Relaxed structures from a DFT study of these cases:
- MoO2Cl2 adsorbed on a full inhibitor layer of acetylacetone (enol) (bound by Hacac → C5H7O2* + ½ H2; 2.7 per nm²) on bare Co(0001)
- the reaction MoO2Cl2 → MoO2Cl* + Cl* at a full inhibitor layer of acetylacetone (enol) (bound by Hacac → C5H7O2* + ½ H2; 2.7 per nm²) on bare Co(0001)
- the reaction MoO2Cl2 → MoOCl2* + O* at a full inhibitor layer of acetylacetone (enol) (bound by Hacac → C5H7O2* + ½ H2; 2.7 per nm²) on bare Co(0001)
- the reaction [C5H7O2]* + MoO2Cl2 → Cl* + [C5H7O2]MoO2Cl* at a full inhibitor layer of acetylacetone (enol) (bound by Hacac → C5H7O2* + ½ H2; 2.7 per nm²) on bare Co(0001)
- MoO2Cl2 adsorbed on a full inhibitor layer of acetylacetone (enol) (bound by Hacac → C5H7O2* + ½ H2; 2.7 per nm²), less one molecule per cell, on bare Co(0001)
- the reaction MoO2Cl2 → MoOCl2* + O* at a full inhibitor layer of acetylacetone (enol) (bound by Hacac → C5H7O2* + ½ H2; 2.7 per nm²), less one molecule per cell, on bare Co(0001)

They can include metastable forms and reference structures, such as a clean host or a free molecule. Learned potentials proposed many of the starting structures, and made any amorphous part.

A slab (C15Cl2Co112H21MoO8, net moment 200.5 μB), relaxed in r2SCAN+rVV10 with the first 56 atoms held:
159
Lattice="13.0347 0 0 -6.5174 11.2884 0 0 0 22.5" pbc="T T F"
Co 3.724 0.537 6
Co 10.242 0.537 6
Co -0.466 1.344 6
Co 6.052 1.344 6
Co 1.862 2.15 6
Co 8.38 2.15 6
Co 4.19 2.957 6
Co 10.707 2.957 6
Co 0 3.763 6
Co 6.517 3.763 6
Co 2.328 4.569 6
Co 8.845 4.569 6
Co -1.862 5.375 6
Co 4.655 5.375 6
Co 0.465 6.182 6
Co 6.983 6.182 6
Co -3.724 6.988 6
Co 2.793 6.988 6
Co -1.397 7.794 6
Co 5.121 7.794 6
Co 0.931 8.601 6
Co 7.448 8.601 6
Co -3.259 9.407 6
Co 3.259 9.407 6
Co -0.931 10.213 6
Co 5.586 10.213 6
Co -5.121 11.02 6
Co 1.397 11.02 6
Co 5.121 0.269 8.001
Co 11.638 0.269 8.001
Co 0.931 1.075 8.001
Co 7.448 1.075 8.001
Co 3.259 1.881 8.001
Co 9.776 1.881 8.001
Co -0.931 2.688 8.001
Co 5.586 2.688 8.001
Co 1.397 3.494 8.001
Co 7.914 3.494 8.001
Co 3.724 4.3 8.001
Co 10.242 4.3 8.001
Co -0.465 5.107 8.001
Co 6.052 5.107 8.001
Co 1.862 5.913 8.001
Co 8.38 5.913 8.001
Co -2.328 6.719 8.001
Co 4.19 6.719 8.001
Co 0 7.526 8.001
Co 6.517 7.526 8.001
Co -4.19 8.332 8.001
Co 2.328 8.332 8.001
Co -1.862 9.138 8.001
Co 4.655 9.138 8.001
Co 0.466 9.945 8.001
Co 6.983 9.945 8.001
Co -3.724 10.751 8.001
Co 2.793 10.751 8.001
Co 10.253 0.55 10.041
Co -0.459 1.34 10.007
Co 6.044 1.369 10.048
Co 1.895 2.15 10.036
Co 10.7 2.942 10.04
Co 0 3.778 10.02
Co -1.839 5.387 10.021
Co 4.665 5.378 10.042
Co -1.363 7.794 10.043
Co -3.26 9.412 10.03
Co -0.919 10.242 10.038
Co -5.109 11.011 10.047
Co 1.394 11.023 10.015
Co 3.751 0.547 10.112
Co 8.407 2.182 10.069
Co 4.204 2.949 10.122
Co 6.525 3.735 10.087
Co 2.34 4.591 10.058
Co 8.836 4.576 10.078
Co 0.497 6.192 10.127
Co 7.001 6.212 10.075
Co -3.709 6.992 10.054
Co 2.801 6.993 10.083
Co 5.137 7.81 10.096
Co 0.943 8.594 10.091
Co 7.45 8.601 10.093
Co 3.273 9.385 10.076
Co 5.609 10.203 10.108
Co 0.882 1.087 11.9
Co 7.465 1.103 11.902
Co -0.913 2.685 11.916
Co 1.36 3.496 11.905
Co 10.303 4.285 11.937
Co 6.087 5.107 11.93
Co -2.319 6.711 11.949
Co -1.857 9.171 11.887
Co 2.768 10.765 11.893
Co 11.619 0.288 11.986
Co 3.729 4.322 12.001
Co -0.501 5.063 12.029
Co 8.405 5.922 12.023
Co 4.23 6.675 12.002
Co -4.141 8.362 12.01
Co 0.479 9.991 11.986
Co -3.733 10.741 12.009
Co 5.207 0.253 12.084
Co 9.785 1.836 12.065
Co 3.124 1.866 12.131
Co 7.908 3.544 12.111
Co 1.929 5.881 12.112
Co -0.094 7.542 12.117
Co 6.567 7.538 12.089
Co 2.356 8.315 12.083
Co 4.588 9.19 12.137
Co 7.074 9.978 12.088
Co 5.627 2.682 12.16
O 0.73 8.76 13.546
O 3.861 3.048 13.558
O 0.09 6.115 13.602
O 5.087 7.794 13.563
O 5.075 10.53 13.646
O 3.29 0.415 13.654
Cl -3.463 7.033 13.913
C 4.58 0.193 13.987
C 5.482 1.339 14.018
C 6.351 10.429 14.048
O 9.9 1.708 14.053
C 5.016 2.702 14.142
Mo 9.744 3.462 14.084
O 8.023 3.818 14.144
C 1.33 5.905 14.067
C 2.255 7.006 14.105
C 6.295 7.878 14.135
C 1.918 8.407 14.071
C 6.97 9.149 14.153
H 0.053 1.239 14.438
H 6.426 1.156 14.526
H 1.02 3.847 14.572
H 3.2 6.787 14.588
H -5.101 9.144 14.647
H -2.194 9.432 14.581
H 2.473 10.4 14.648
H 6.741 5.848 14.713
C 0.343 0.281 14.88
C -1.699 10.342 14.932
H 1.425 0.246 14.993
C 1.519 4.733 14.977
C 2.533 9.376 15.027
H -0.637 10.137 15.049
H 2.574 4.513 15.122
H 5.163 4.582 15.112
C 6.618 6.835 15.158
H 3.578 9.138 15.211
C 5.383 3.537 15.319
H 6.426 3.428 15.597
Cl -1.946 4.335 15.733
H 7.531 7.076 15.697
H -0.129 0.223 15.868
H 1.055 4.958 15.944
H 5.789 6.797 15.875
H -2.124 10.6 15.911
H 1.987 9.325 15.978
H 4.751 3.215 16.157

A slab (C15Cl2Co112H21MoO8, net moment 199.7 μB), relaxed in r2SCAN+rVV10 with the first 56 atoms held:
159
Lattice="13.0347 0 0 -6.5174 11.2884 0 0 0 22.5" pbc="T T F"
Co 3.724 0.537 6
Co 10.242 0.537 6
Co -0.466 1.344 6
Co 6.052 1.344 6
Co 1.862 2.15 6
Co 8.38 2.15 6
Co 4.19 2.957 6
Co 10.707 2.957 6
Co 0 3.763 6
Co 6.517 3.763 6
Co 2.328 4.569 6
Co 8.845 4.569 6
Co -1.862 5.375 6
Co 4.655 5.375 6
Co 0.465 6.182 6
Co 6.983 6.182 6
Co -3.724 6.988 6
Co 2.793 6.988 6
Co -1.397 7.794 6
Co 5.121 7.794 6
Co 0.931 8.601 6
Co 7.448 8.601 6
Co -3.259 9.407 6
Co 3.259 9.407 6
Co -0.931 10.213 6
Co 5.586 10.213 6
Co -5.121 11.02 6
Co 1.397 11.02 6
Co 5.121 0.269 8.001
Co 11.638 0.269 8.001
Co 0.931 1.075 8.001
Co 7.448 1.075 8.001
Co 3.259 1.881 8.001
Co 9.776 1.881 8.001
Co -0.931 2.688 8.001
Co 5.586 2.688 8.001
Co 1.397 3.494 8.001
Co 7.914 3.494 8.001
Co 3.724 4.3 8.001
Co 10.242 4.3 8.001
Co -0.465 5.107 8.001
Co 6.052 5.107 8.001
Co 1.862 5.913 8.001
Co 8.38 5.913 8.001
Co -2.328 6.719 8.001
Co 4.19 6.719 8.001
Co 0 7.526 8.001
Co 6.517 7.526 8.001
Co -4.19 8.332 8.001
Co 2.328 8.332 8.001
Co -1.862 9.138 8.001
Co 4.655 9.138 8.001
Co 0.466 9.945 8.001
Co 6.983 9.945 8.001
Co -3.724 10.751 8.001
Co 2.793 10.751 8.001
Co 8.403 2.154 10.043
Co 0.012 3.789 10.021
Co 6.517 3.758 10.039
Co 8.869 4.589 10.046
Co -3.718 7.008 10.022
Co -1.368 7.785 10.041
Co -3.259 9.424 10.022
Co 3.255 9.387 10.05
Co -0.919 10.235 10.049
Co 1.399 11.01 10.026
Co 3.756 0.562 10.1
Co 10.271 0.553 10.059
Co -0.455 1.33 10.057
Co 6.055 1.359 10.06
Co 1.888 2.142 10.079
Co 4.202 2.957 10.102
Co 10.689 2.969 10.062
Co 2.337 4.576 10.075
Co -1.861 5.364 10.067
Co 4.657 5.381 10.06
Co 0.491 6.195 10.117
Co 6.987 6.217 10.059
Co 2.804 6.994 10.086
Co 5.144 7.787 10.079
Co 0.936 8.586 10.107
Co 7.432 8.608 10.083
Co 5.618 10.209 10.07
Co -5.108 11.026 10.059
Co 7.486 1.072 11.923
Co -0.934 2.692 11.897
Co 7.949 3.527 11.916
Co 6.11 5.119 11.93
Co -2.39 6.734 11.928
Co -4.176 8.343 11.949
Co -1.887 9.13 11.899
Co 2.796 10.747 11.918
Co 11.631 0.197 12.015
Co 9.769 1.846 12.044
Co 1.365 3.484 11.954
Co 3.757 4.334 12.02
Co -0.513 5.094 11.992
Co 8.381 5.923 11.952
Co 4.218 6.691 12.021
Co 4.629 9.166 11.958
Co 0.474 9.964 11.991
Co -3.715 10.733 11.984
Co 5.207 0.229 12.083
Co 0.914 1.112 12.072
Co 3.22 1.903 12.12
Co 5.685 2.688 12.078
Co 10.25 4.302 12.109
Co 1.928 5.871 12.103
Co -0.124 7.533 12.148
Co 2.352 8.317 12.092
Co 7.069 10.018 12.083
Co 6.568 7.554 12.159
O 3.509 0.438 13.549
O 0.114 2.293 13.488
O 4.107 3.092 13.594
O 0.135 6.085 13.585
O 4.969 8.073 13.576
O 0.718 8.736 13.579
C 4.743 0.217 14.04
C 5.321 2.72 14.045
C 2.297 6.983 14.024
C 7.052 9.178 13.975
C 5.66 1.32 14.069
C 1.371 5.878 14.055
C 6.177 8.046 14.136
C 1.911 8.375 14.082
C 6.779 10.624 14.072
O 5.486 11.134 14.062
Cl 9.183 1.352 14.35
Cl -2.259 4.213 14.421
H -5.006 8.962 14.408
H 6.612 1.101 14.54
Mo 11.575 1.831 14.474
H 6.042 4.666 14.483
H 3.241 6.779 14.516
H -2.11 9.453 14.566
H 1.025 3.875 14.733
H 1.324 1.055 14.937
C 6.053 3.672 14.93
H 2.28 10.3 14.92
C 1.562 4.771 15.041
C -1.609 10.342 14.964
H 7.091 3.366 15.067
C 2.495 9.257 15.131
H -0.558 10.105 15.114
C -5.374 11.286 15.114
H 2.62 4.535 15.155
H 3.573 9.127 15.203
H -4.415 10.785 15.183
H 5.623 6.35 15.3
H 7.365 6.703 15.333
C 6.367 7.142 15.313
H 5.565 3.721 15.913
H -2.058 10.588 15.934
H 1.16 5.091 16.01
O 11.85 1.901 16.139
H 2.048 8.996 16.099
H -5.895 11.186 16.073
H 6.233 7.723 16.233

A slab (C15Cl2Co112H21MoO8, net moment 200.5 μB), relaxed in r2SCAN+rVV10 with the first 56 atoms held:
159
Lattice="13.0347 0 0 -6.5174 11.2884 0 0 0 22.5" pbc="T T F"
Co 3.724 0.537 6
Co 10.242 0.537 6
Co -0.466 1.344 6
Co 6.052 1.344 6
Co 1.862 2.15 6
Co 8.38 2.15 6
Co 4.19 2.957 6
Co 10.707 2.957 6
Co 0 3.763 6
Co 6.517 3.763 6
Co 2.328 4.569 6
Co 8.845 4.569 6
Co -1.862 5.375 6
Co 4.655 5.375 6
Co 0.465 6.182 6
Co 6.983 6.182 6
Co -3.724 6.988 6
Co 2.793 6.988 6
Co -1.397 7.794 6
Co 5.121 7.794 6
Co 0.931 8.601 6
Co 7.448 8.601 6
Co -3.259 9.407 6
Co 3.259 9.407 6
Co -0.931 10.213 6
Co 5.586 10.213 6
Co -5.121 11.02 6
Co 1.397 11.02 6
Co 5.121 0.269 8.001
Co 11.638 0.269 8.001
Co 0.931 1.075 8.001
Co 7.448 1.075 8.001
Co 3.259 1.881 8.001
Co 9.776 1.881 8.001
Co -0.931 2.688 8.001
Co 5.586 2.688 8.001
Co 1.397 3.494 8.001
Co 7.914 3.494 8.001
Co 3.724 4.3 8.001
Co 10.242 4.3 8.001
Co -0.465 5.107 8.001
Co 6.052 5.107 8.001
Co 1.862 5.913 8.001
Co 8.38 5.913 8.001
Co -2.328 6.719 8.001
Co 4.19 6.719 8.001
Co 0 7.526 8.001
Co 6.517 7.526 8.001
Co -4.19 8.332 8.001
Co 2.328 8.332 8.001
Co -1.862 9.138 8.001
Co 4.655 9.138 8.001
Co 0.466 9.945 8.001
Co 6.983 9.945 8.001
Co -3.724 10.751 8.001
Co 2.793 10.751 8.001
Co -0.457 1.341 10.015
Co 1.896 2.144 10.034
Co 10.706 2.948 10.028
Co 0.003 3.779 10.01
Co 2.341 4.586 10.046
Co -1.833 5.402 10.033
Co 4.652 5.382 10.038
Co 6.992 6.21 10.035
Co -3.704 6.99 10.034
Co -3.246 9.424 10.006
Co -0.914 10.238 10.045
Co 1.395 11.016 10.022
Co 3.756 0.548 10.116
Co 10.252 0.565 10.064
Co 6.055 1.367 10.058
Co 8.425 2.169 10.098
Co 4.205 2.945 10.115
Co 6.518 3.729 10.074
Co 8.821 4.568 10.058
Co 0.506 6.2 10.123
Co 2.805 7.001 10.088
Co -1.369 7.791 10.057
Co 5.121 7.813 10.098
Co 0.94 8.591 10.099
Co 7.43 8.609 10.058
Co 3.268 9.396 10.091
Co 5.597 10.208 10.105
Co -5.108 11.004 10.056
Co 0.887 1.094 11.907
Co 7.47 1.079 11.919
Co -0.915 2.699 11.921
Co 1.366 3.497 11.897
Co 10.286 4.265 11.909
Co 6.096 5.099 11.902
Co -4.168 8.366 11.896
Co -1.88 9.149 11.898
Co 2.781 10.785 11.916
Co 11.623 0.315 11.996
Co 3.735 4.306 11.992
Co -0.468 5.079 12.008
Co 8.412 5.918 11.984
Co -2.378 6.743 12.017
Co 4.245 6.662 12.025
Co 6.602 7.505 12.047
Co 0.482 9.973 11.994
Co -3.724 10.739 12.007
Co 5.211 0.236 12.087
Co 3.123 1.852 12.133
Co 7.85 3.48 12.092
Co 1.954 5.865 12.092
Co -0.116 7.518 12.141
Co 2.356 8.307 12.087
Co 4.604 9.155 12.136
Co 7.069 9.975 12.098
Co 9.809 1.919 12.236
Co 5.602 2.663 12.17
O -3.161 5.542 13.407
O 0.758 8.708 13.548
O 3.858 3.024 13.566
O -0.018 6.085 13.634
O 5.174 7.712 13.593
O 5.267 10.431 13.587
O 3.285 0.387 13.662
C 4.578 0.16 13.981
C 5.472 1.314 14.036
C 1.241 5.82 14.028
C 6.442 7.75 14.045
O 7.864 3.695 14.109
Mo 9.601 3.764 14.124
C 2.213 6.883 14.073
C 1.922 8.296 14.08
C 7.119 9.026 14.121
C 6.513 10.312 14.078
C 4.985 2.664 14.185
H 0.243 1.115 14.469
H 6.416 1.134 14.547
H 0.88 3.762 14.513
H -2.166 9.384 14.537
Cl 9.862 1.39 14.557
H 6.62 5.68 14.572
H 3.145 6.625 14.565
H -4.936 8.993 14.588
H 2.452 10.242 14.777
C 0.469 0.151 14.937
C 1.404 4.631 14.924
C -1.694 10.298 14.913
C 6.888 6.658 14.964
H -0.63 10.107 15.04
H 1.538 0.087 15.128
H 2.453 4.382 15.068
H 7.97 6.682 15.096
C 2.563 9.2 15.077
H 5.114 4.53 15.204
H 3.622 8.974 15.188
C 5.311 3.476 15.392
H 6.334 3.339 15.726
H 12.956 0.116 15.886
H 0.941 4.858 15.891
H 6.414 6.79 15.947
H -2.135 10.532 15.89
Cl -2.109 4.195 16.004
H 2.072 9.065 16.05
H 4.631 3.146 16.188

A slab (C15Cl2Co112H21MoO8, net moment 200.3 μB), relaxed in r2SCAN+rVV10 with the first 56 atoms held:
159
Lattice="13.0347 0 0 -6.5174 11.2884 0 0 0 22.5" pbc="T T F"
Co 3.724 0.537 6
Co 10.242 0.537 6
Co -0.466 1.344 6
Co 6.052 1.344 6
Co 1.862 2.15 6
Co 8.38 2.15 6
Co 4.19 2.957 6
Co 10.707 2.957 6
Co 0 3.763 6
Co 6.517 3.763 6
Co 2.328 4.569 6
Co 8.845 4.569 6
Co -1.862 5.375 6
Co 4.655 5.375 6
Co 0.465 6.182 6
Co 6.983 6.182 6
Co -3.724 6.988 6
Co 2.793 6.988 6
Co -1.397 7.794 6
Co 5.121 7.794 6
Co 0.931 8.601 6
Co 7.448 8.601 6
Co -3.259 9.407 6
Co 3.259 9.407 6
Co -0.931 10.213 6
Co 5.586 10.213 6
Co -5.121 11.02 6
Co 1.397 11.02 6
Co 5.121 0.269 8.001
Co 11.638 0.269 8.001
Co 0.931 1.075 8.001
Co 7.448 1.075 8.001
Co 3.259 1.881 8.001
Co 9.776 1.881 8.001
Co -0.931 2.688 8.001
Co 5.586 2.688 8.001
Co 1.397 3.494 8.001
Co 7.914 3.494 8.001
Co 3.724 4.3 8.001
Co 10.242 4.3 8.001
Co -0.465 5.107 8.001
Co 6.052 5.107 8.001
Co 1.862 5.913 8.001
Co 8.38 5.913 8.001
Co -2.328 6.719 8.001
Co 4.19 6.719 8.001
Co 0 7.526 8.001
Co 6.517 7.526 8.001
Co -4.19 8.332 8.001
Co 2.328 8.332 8.001
Co -1.862 9.138 8.001
Co 4.655 9.138 8.001
Co 0.466 9.945 8.001
Co 6.983 9.945 8.001
Co -3.724 10.751 8.001
Co 2.793 10.751 8.001
Co 10.259 0.524 10.031
Co -0.464 1.354 10.04
Co 1.897 2.15 10.038
Co 8.394 2.164 10.031
Co 10.737 2.932 9.993
Co -0.008 3.767 10.039
Co 8.84 4.562 10.044
Co -1.838 5.424 10.046
Co -3.696 6.978 10.05
Co -3.252 9.423 10.013
Co -0.915 10.231 10.048
Co -5.109 11.016 10.033
Co 1.397 11.014 10.026
Co 3.754 0.552 10.109
Co 6.043 1.36 10.053
Co 4.201 2.953 10.111
Co 6.522 3.74 10.094
Co 2.343 4.597 10.059
Co 4.671 5.38 10.059
Co 0.501 6.199 10.117
Co 6.983 6.218 10.054
Co 2.803 6.995 10.089
Co -1.383 7.786 10.085
Co 5.124 7.817 10.103
Co 0.94 8.588 10.107
Co 7.435 8.603 10.057
Co 3.272 9.387 10.093
Co 5.605 10.206 10.116
Co 10.31 4.249 11.839
Co 0.888 1.093 11.906
Co 7.486 1.102 11.932
Co 9.759 1.897 11.921
Co 1.378 3.494 11.902
Co 6.087 5.095 11.946
Co -4.172 8.336 11.906
Co -1.886 9.147 11.909
Co 2.771 10.784 11.917
Co 11.596 0.311 12.006
Co -0.939 2.695 12.045
Co 3.745 4.322 12.011
Co -0.479 5.077 11.991
Co 8.344 5.906 11.98
Co 4.244 6.689 12.013
Co 0.475 9.987 12.001
Co -3.728 10.736 11.986
Co 5.212 0.236 12.08
Co 3.149 1.87 12.13
Co 5.641 2.661 12.127
Co 7.94 3.496 12.115
Co 1.94 5.888 12.111
Co -2.395 6.723 12.122
Co -0.103 7.543 12.138
Co 6.582 7.558 12.081
Co 2.373 8.329 12.098
Co 7.083 9.997 12.062
Co 4.616 9.206 12.172
O 3.335 0.396 13.621
O 3.967 3.025 13.562
O 7.892 4.858 13.586
O 0.185 6.084 13.58
O 5.182 7.83 13.61
O 0.709 8.765 13.571
O 5.159 10.578 13.68
C 4.607 0.151 13.999
C 5.532 1.265 14.036
Mo 9.717 4.876 14.037
C 6.459 10.487 14.016
C 5.136 2.654 14.108
C 1.421 5.922 14.071
C 2.305 7.059 14.1
C 6.409 7.94 14.132
C 1.918 8.447 14.073
C 7.09 9.209 14.077
O -2.676 6.493 14.169
H 0.367 1.292 14.342
Cl -1.562 3.131 14.318
H 6.478 1.055 14.529
H -4.961 9.203 14.539
H -2.183 9.362 14.504
H 1.219 3.846 14.57
H 3.259 6.874 14.581
H 2.419 10.451 14.638
C 0.49 0.326 14.84
C -1.719 10.266 14.912
H 5.359 4.557 14.985
C 1.641 4.763 14.989
H 6.541 5.979 14.997
C 2.523 9.432 15.02
H 1.542 0.178 15.068
H -0.665 10.061 15.084
C 5.652 3.529 15.192
H 2.702 4.61 15.18
C 6.79 7.006 15.228
H 3.58 9.229 15.181
H 6.733 3.472 15.308
H 7.859 7.058 15.437
H -0.088 0.375 15.77
H 1.126 4.96 15.936
H -2.201 10.488 15.873
H 1.999 9.367 15.982
H 5.189 3.225 16.139
H 6.254 7.313 16.135
Cl 9.176 4.116 16.226

A slab (C15Cl2Co112H21MoO8, net moment 200.4 μB), relaxed in r2SCAN+rVV10 with the first 56 atoms held:
159
Lattice="13.0347 0 0 -6.5174 11.2884 0 0 0 22.5" pbc="T T F"
Co 3.724 0.537 6
Co 10.242 0.537 6
Co -0.466 1.344 6
Co 6.052 1.344 6
Co 1.862 2.15 6
Co 8.38 2.15 6
Co 4.19 2.957 6
Co 10.707 2.957 6
Co 0 3.763 6
Co 6.517 3.763 6
Co 2.328 4.569 6
Co 8.845 4.569 6
Co -1.862 5.375 6
Co 4.655 5.375 6
Co 0.465 6.182 6
Co 6.983 6.182 6
Co -3.724 6.988 6
Co 2.793 6.988 6
Co -1.397 7.794 6
Co 5.121 7.794 6
Co 0.931 8.601 6
Co 7.448 8.601 6
Co -3.259 9.407 6
Co 3.259 9.407 6
Co -0.931 10.213 6
Co 5.586 10.213 6
Co -5.121 11.02 6
Co 1.397 11.02 6
Co 5.121 0.269 8.001
Co 11.638 0.269 8.001
Co 0.931 1.075 8.001
Co 7.448 1.075 8.001
Co 3.259 1.881 8.001
Co 9.776 1.881 8.001
Co -0.931 2.688 8.001
Co 5.586 2.688 8.001
Co 1.397 3.494 8.001
Co 7.914 3.494 8.001
Co 3.724 4.3 8.001
Co 10.242 4.3 8.001
Co -0.465 5.107 8.001
Co 6.052 5.107 8.001
Co 1.862 5.913 8.001
Co 8.38 5.913 8.001
Co -2.328 6.719 8.001
Co 4.19 6.719 8.001
Co 0 7.526 8.001
Co 6.517 7.526 8.001
Co -4.19 8.332 8.001
Co 2.328 8.332 8.001
Co -1.862 9.138 8.001
Co 4.655 9.138 8.001
Co 0.466 9.945 8.001
Co 6.983 9.945 8.001
Co -3.724 10.751 8.001
Co 2.793 10.751 8.001
Co 10.267 0.511 10.001
Co 1.892 2.139 10.031
Co 8.377 2.171 10.033
Co -0.012 3.757 10.04
Co 4.654 5.378 10.039
Co 6.993 6.208 10.03
Co -3.711 6.986 10.043
Co -1.365 7.789 10.043
Co 7.43 8.61 10.045
Co -3.247 9.426 9.998
Co -0.907 10.239 10.044
Co -5.115 11.01 10.049
Co 1.401 11.018 10.032
Co 3.755 0.548 10.109
Co -0.487 1.36 10.057
Co 6.05 1.359 10.071
Co 4.204 2.945 10.114
Co 10.719 2.973 10.054
Co 6.518 3.734 10.075
Co 2.336 4.586 10.053
Co 8.841 4.557 10.089
Co -1.849 5.399 10.058
Co 0.495 6.193 10.096
Co 2.8 6.99 10.082
Co 5.117 7.812 10.088
Co 0.944 8.591 10.098
Co 3.27 9.385 10.093
Co 5.603 10.202 10.115
Co 0.888 1.094 11.908
Co 9.767 1.826 11.889
Co 1.373 3.485 11.895
Co 6.09 5.096 11.903
Co -4.165 8.38 11.891
Co -1.874 9.152 11.892
Co 2.785 10.77 11.928
Co 11.609 0.31 12.016
Co 7.492 1.07 11.964
Co 3.738 4.313 11.996
Co -0.455 5.079 11.975
Co 8.36 5.915 12.02
Co 4.246 6.668 12.013
Co 6.592 7.522 12.023
Co 0.482 9.976 11.998
Co -3.718 10.738 11.993
Co 5.214 0.243 12.087
Co 3.138 1.864 12.126
Co -0.955 2.711 12.099
Co 7.893 3.494 12.084
Co 10.294 4.332 12.052
Co 1.943 5.88 12.093
Co -2.356 6.793 12.053
Co -0.094 7.535 12.132
Co 2.374 8.319 12.082
Co 4.622 9.162 12.15
Co 7.074 9.984 12.091
Co 5.626 2.676 12.157
O -3.264 5.703 13.228
O 3.344 0.395 13.628
O 3.896 3.036 13.563
O 0.168 6.054 13.585
O 5.203 7.718 13.595
O 0.755 8.725 13.555
O 5.309 10.451 13.626
C 4.623 0.179 13.998
C 5.517 1.326 14.033
Mo 9.559 2.581 14.022
C 6.477 7.737 14.026
O 8.128 3.578 14.066
C 1.41 5.868 14.054
C 2.317 6.983 14.066
C 1.952 8.376 14.061
C 7.162 9.006 14.092
C 6.565 10.3 14.078
C 5.045 2.687 14.154
H 0.501 1.082 14.442
H 6.459 1.146 14.548
H 1.34 3.764 14.519
H 6.674 5.656 14.504
H 3.269 6.784 14.545
H -4.885 8.963 14.542
Cl -1.23 3.141 14.565
H -2.13 9.405 14.551
H 2.475 10.354 14.651
C 0.579 0.111 14.939
C 6.947 6.627 14.91
C -1.665 10.319 14.934
C 1.646 4.71 14.97
H 8.033 6.642 15.007
C 2.576 9.331 15.012
H -0.602 10.132 15.077
H 2.698 4.64 15.235
H 5.144 4.554 15.162
H 3.632 9.115 15.161
H -4.902 11.223 15.214
C 5.432 3.518 15.328
H 6.494 3.454 15.547
H -0.043 0.168 15.84
Cl 9.419 1.226 15.917
H 1.05 4.852 15.878
H 6.499 6.735 15.907
H -2.118 10.556 15.905
H 2.063 9.268 15.981
H 4.873 3.145 16.196
